Monoclinic BaSrAuO2I from first principles

This crystal was built from Ba2AuO2I (R-3m; itself a constructed crystal) by replacing 50% of the Ba by Sr in an ordered pattern.

How was it computed?
Our DFT code relaxed the cell in r2SCAN, with our DFT code's soft PAW datasets, plane waves to 500 eV, Gaussian smearing of 0.02 eV. That geometry also served for the hybrid HSE06 (our DFT code). A copy was also relaxed with PBEsol (our DFT code).

Computing times, on virtual CPUs of a shared Intel Xeon server
Method | k-points | One run
r2SCAN (our DFT code) | 5×3×5 | 1.9 min on 2 CPUs
PBEsol (our DFT code) | 5×3×5 | 2 min on 1 CPU
TASK (VASP) | 5×3×5 | not given
r2SCAN+D4 (our DFT code) | 5×3×5 | 1.9 min on 1 CPU
HSE06 (our DFT code) | 3×2×3 | 1.8 min on 2 CPUs
HSEsol (our DFT code) | 3×2×3 | 1.8 min on 2 CPUs
One run is the wall time to compute the 12-atom cell from scratch, at fixed geometry with those k-points, plus any analysis of its bands, orbitals and charges, which differs between methods.

Spin-orbit coupling is left out of the properties listed below, though the crystal holds I. The formation energy's elemental references include the I2 molecule.

Where are the atoms?
The crystal is monoclinic (C2/m). Its primitive cell in POSCAR format:
BaSrAuO2I
1.0
2.1205 -3.6728 0
-6.3998 -3.6949 0.0079
0.0158 2.4576 -10.2636
O I Sr Ba Au
4 2 2 2 2
Direct
0.9024 0.9824 0.8047
0.4026 0.4517 0.8052
0.0976 0.0176 0.1953
0.5974 0.5483 0.1948
0.2487 0.7578 0.4974
0.7513 0.2422 0.5026
0.6246 0.8759 0.2491
0.3754 0.1241 0.7509
0.1239 0.3741 0.2477
0.8761 0.6259 0.7523
0 0 0
0.5 0.5 0

What does the calculation predict?
Method | Band gap (eV) | Formation energy (eV/atom) | Volume per atom (Å³) | Mean static permittivity
r2SCAN | 2.54 | −2.128 | 26.80 | 8.4
HSE06 | 3.44 | n/a | n/a | n/a
PBEsol | 2.14 | −1.969 | 25.90 | 9.0

In r2SCAN the gap is direct in this ordered cell; the valence edge is mainly O p and Au d.

What is known of its stability?
At 0 K, r2SCAN finds no imaginary vibration at the zone centre. Its r2SCAN energy of mixing from Ba2AuO2I and Sr2AuO2I in the R-3m structure is +6 meV/atom.